Relaxed structures from a DFT study of gaseous SnCl2(OH2); name: aquadichlorotin

They can include metastable forms and fragments. An ion may have rearranged or come apart. Learned potentials proposed many of the starting structures.

The neutral form of SnCl2(OH2) (2 Cl, 2 H, 1 O and 1 Sn atoms, singlet), relaxed in ωB97X-D3(BJ):
6
pbc="F F F"
Sn -0.344 1.501 0.203
Cl 0.792 0.978 -1.844
Cl 1.298 0.607 1.706
O -0.909 -0.826 0.046
H -0.31 -1.208 0.706
H -0.528 -1.053 -0.816

The cation of SnCl2(OH2) (2 Cl, 2 H, 1 O and 1 Sn atoms, charge +1, doublet), relaxed in ωB97X-D3(BJ):
6
pbc="F F F"
Sn 0.282 1.261 0.161
Cl 1.456 1.02 -1.773
Cl 1.248 0.569 2.101
O -0.894 -0.595 -0.117
H -1.088 -1.216 0.6
H -1.004 -1.039 -0.971

The anion of SnCl2(OH2) (2 Cl, 2 H, 1 O and 1 Sn atoms, charge -1, doublet), relaxed in ωB97X-D3(BJ):
6
pbc="F F F"
Sn -0.323 -1.571 1.978
Cl -1.673 -1.246 -0.091
Cl 1.065 0.483 1.727
O 0.414 0.97 -1.549
H 0.807 1.04 -0.668
H -0.29 0.324 -1.397

The neutral form of SnCl(OH2) (1 Cl, 2 H, 1 O and 1 Sn atoms, doublet), relaxed in ωB97X-D3(BJ):
5
pbc="F F F"
Sn -0.851 -0.153 -1.559
Cl 1.099 -1.485 -1.016
O -0.168 0.805 0.584
H 0.644 0.277 0.661
H -0.724 0.557 1.331

The cation of SnCl(OH2) (1 Cl, 2 H, 1 O and 1 Sn atoms, charge +1, singlet), relaxed in ωB97X-D3(BJ):
5
pbc="F F F"
Sn -0.548 -0.833 -1.369
Cl 1.574 -1.489 -0.826
O -0.399 0.558 0.432
H 0.411 0.58 0.962
H -1.038 1.183 0.801

The anion of SnCl(OH2) (1 Cl, 2 H, 1 O and 1 Sn atoms, charge -1, triplet), relaxed in ωB97X-D3(BJ):
5
pbc="F F F"
Sn -1.262 -0.593 -1.862
Cl 1.114 -1.132 -1.178
O 0.139 0.75 1.372
H 0.695 0.199 0.8
H -0.686 0.776 0.869
